Relaxed surfaces of RbScO2 (P63/mmc)

Miller indices refer to the conventional cell with roughly a = 3.2 Å, c = 12.8 Å. A slab's termination, or an adsorbate's site, needn't be the most stable one. Unless it was free, the lattice is the bulk crystal's, which may come from another functional.

A (0001) slab (8 O, 4 Rb and 4 Sc atoms), relaxed in r2SCAN+rVV10:
16
Lattice="3.2379 0 0 0 5.6082 0 0 0 28.6304" pbc="T T F"
Rb 1.619 0.854 8.224
O 0 1.837 10.03
O 1.619 4.719 10.104
Sc 1.619 2.842 11.077
Sc 0 5.605 11.182
O 1.619 0.964 12.223
O 0 3.728 12.189
Rb 0 1.883 14.292
Rb 1.619 4.687 14.338
O 1.619 0.924 16.441
O 0 3.768 16.407
Sc 1.619 2.801 17.448
Sc 0 0.038 17.553
O 0 1.915 18.527
O 1.619 4.641 18.6
Rb 0 3.658 20.407

A (10-10) slab (32 O, 16 Rb and 16 Sc atoms), relaxed in r2SCAN+rVV10 with the first 32 atoms held:
64
Lattice="6.4758 0 0 0 12.7304 0 0 0 28.0512" pbc="T T F"
O 1.619 1.075 11.689
O 4.857 1.075 11.689
O 1.619 5.291 11.689
O 4.857 5.291 11.689
Rb 1.619 9.548 11.689
Rb 4.857 9.548 11.689
Sc 0 0 12.624
Sc 3.238 0 12.624
Sc 0 6.365 12.624
Sc 3.238 6.365 12.624
Rb 1.619 3.183 13.558
Rb 4.857 3.183 13.558
O 1.619 7.44 13.558
O 4.857 7.44 13.558
O 1.619 11.656 13.558
O 4.857 11.656 13.558
O 0 1.075 14.493
O 3.238 1.075 14.493
O 0 5.291 14.493
O 3.238 5.291 14.493
Rb 0 9.548 14.493
Rb 3.238 9.548 14.493
Sc 1.619 0 15.428
Sc 4.857 0 15.428
Sc 1.619 6.365 15.428
Sc 4.857 6.365 15.428
Rb 0 3.183 16.362
Rb 3.238 3.183 16.362
O 0 7.44 16.362
O 3.238 7.44 16.362
O 0 11.656 16.362
O 3.238 11.656 16.362
Rb 4.857 1.79 7.11
Rb 1.619 4.538 7.13
O 3.274 0.883 8.92
O 6.44 0.882 8.92
O 0.037 5.481 8.923
O 3.201 5.481 8.923
Sc 1.619 0.079 9.923
Sc 4.857 6.286 9.923
Sc 4.857 0.011 9.991
Sc 1.619 6.355 9.991
Rb 0 3.183 10.474
Rb 3.238 3.183 10.474
O 3.25 7.427 10.81
O 6.464 7.427 10.809
O 0.012 11.669 10.809
O 3.226 11.669 10.809
O 1.631 1.061 17.242
O 4.845 1.061 17.242
O 1.607 5.304 17.242
O 4.869 5.304 17.242
Rb 1.618 9.548 17.576
Rb 4.858 9.548 17.576
Sc 0 6.445 18.128
Sc 3.238 6.376 18.061
Sc 0 12.72 18.06
Sc 3.238 12.651 18.128
O 1.656 7.251 19.127
O 4.82 7.251 19.127
O 1.583 11.847 19.131
O 4.893 11.847 19.131
Rb 3.238 8.209 20.913
Rb 0 10.941 20.942

A (21-30) slab (40 O, 20 Rb and 20 Sc atoms), relaxed in r2SCAN+rVV10:
80
Lattice="8.5667 0 0 0 12.7304 0 0 0 26.8518" pbc="T T F"
Rb 2.265 3.183 7.463
O 3.756 0.987 8.37
O 3.756 5.378 8.37
Rb 0.278 9.548 8.483
Rb 7.523 3.183 8.658
Sc 5.404 6.379 8.978
O 7.159 7.37 9
O 7.159 11.726 9
Sc 5.404 12.716 8.978
O 0.739 1.243 9.49
O 0.739 5.122 9.49
Sc 2.468 0.252 9.874
Sc 2.468 6.113 9.874
Rb 4.315 3.183 9.99
O 4.246 7.4 10.175
Rb 6.019 9.548 10.193
O 4.246 11.695 10.175
O 6.12 1.144 10.419
O 6.12 5.221 10.419
Sc 8.026 0.027 10.606
Sc 8.026 6.338 10.606
O 1.231 7.397 10.992
O 1.231 11.699 10.992
Rb 2.963 9.548 11.221
Rb 1.232 3.183 11.271
O 3.095 1.132 11.559
O 3.095 5.233 11.559
Sc 4.92 6.367 11.932
Sc 4.92 12.729 11.932
Rb 6.761 3.183 12.205
O 6.732 7.4 12.171
O 6.732 11.696 12.171
Rb 8.546 9.548 12.315
O 0.013 1.068 12.581
O 0.013 5.297 12.581
Sc 1.792 0.013 12.966
Sc 1.792 6.352 12.966
O 3.663 7.438 13.231
O 3.663 11.657 13.231
Rb 3.707 3.183 13.357
Rb 5.471 9.548 13.495
O 5.515 1.073 13.621
O 5.515 5.292 13.621
Sc 7.386 6.378 13.885
Sc 7.386 12.717 13.885
O 0.599 7.433 14.271
O 0.599 11.662 14.271
Rb 0.633 3.183 14.537
Rb 2.418 9.548 14.647
O 2.446 1.035 14.681
O 2.446 5.33 14.681
Sc 4.259 0.002 14.92
Sc 4.259 6.364 14.92
O 6.083 7.497 15.293
O 6.083 11.598 15.293
Rb 6.215 3.183 15.631
Rb 7.947 9.548 15.581
O 7.948 1.031 15.859
O 7.948 5.334 15.859
Sc 1.153 6.392 16.246
Sc 1.153 12.704 16.246
O 3.059 7.509 16.433
O 3.059 11.586 16.433
O 4.932 1.035 16.676
Rb 3.16 3.183 16.659
O 4.932 5.33 16.676
Rb 4.864 9.548 16.862
Sc 6.711 6.617 16.978
Sc 6.711 12.478 16.978
O 8.439 7.609 17.361
O 8.439 11.487 17.361
Sc 3.774 0.014 17.874
O 2.019 1.004 17.852
O 2.019 5.361 17.852
Sc 3.774 6.351 17.874
Rb 1.655 9.548 18.194
Rb 0.334 3.183 18.369
O 5.423 7.352 18.482
O 5.423 11.743 18.482
Rb 6.914 9.548 19.388

A (0001) slab (16 O, 8 Rb and 8 Sc atoms), relaxed in r2SCAN+rVV10 with the first 18 atoms held:
32
Lattice="3.2379 0 0 0 5.6082 0 0 0 41.3609" pbc="T T F"
Rb 0 1.869 14.315
Rb 1.619 4.674 14.315
O 1.619 0.935 16.423
O 0 3.739 16.423
Sc 0 0 17.498
Sc 1.619 2.804 17.498
O 0 1.869 18.572
O 1.619 4.674 18.572
Rb 1.619 0.935 20.68
Rb 0 3.739 20.68
O 0 1.869 22.788
O 1.619 4.674 22.788
Sc 0 0 23.863
Sc 1.619 2.804 23.863
O 1.619 0.935 24.938
O 0 3.739 24.938
Rb 0 1.869 27.046
Rb 1.619 4.674 27.046
Rb 1.619 0.844 8.223
O 0 1.827 10.03
O 1.619 4.707 10.103
Sc 1.619 2.83 11.079
Sc 0 5.595 11.18
O 1.619 0.952 12.223
O 0 3.719 12.19
O 0 3.756 29.138
O 1.619 0.915 29.171
Sc 1.619 2.791 30.18
Sc 0 0.026 30.282
O 0 1.903 31.258
O 1.619 4.631 31.33
Rb 0 3.648 33.138
